Relaxed crystal structures

Co2MnGe (Cmcm), relaxed in r2SCAN:
{"group": "Cmcm", "cell": {"a": 5.632, "b": 8.209, "c": 4.018}, "sites": [["Co", "8g", 0.2566, 0.1183, 0.25], ["Mn", "4c", 0, 0.8746, 0.25], ["Ge", "4c", 0, 0.3578, 0.25]]}

Co2MnGe (Cmcm), no spin, relaxed in r2SCAN:
{"group": "Cmcm", "cell": {"a": 4.975, "b": 8.751, "c": 4.007}, "sites": [["Co", "8g", 0.2437, 0.089, 0.25], ["Mn", "4c", 0, 0.8397, 0.25], ["Ge", "4c", 0, 0.3409, 0.25]]}

Co2MnGe (Imm2), relaxed in r2SCAN:
{"group": "Imm2", "cell": {"a": 3.04, "b": 3.983, "c": 8.047}, "sites": [["Co", "2a", 0, 0, 0], ["Co", "2b", 0, 0.5, 0.2592], ["Mn", "2a", 0, 0, 0.511], ["Ge", "2b", 0, 0.5, 0.7443]]}
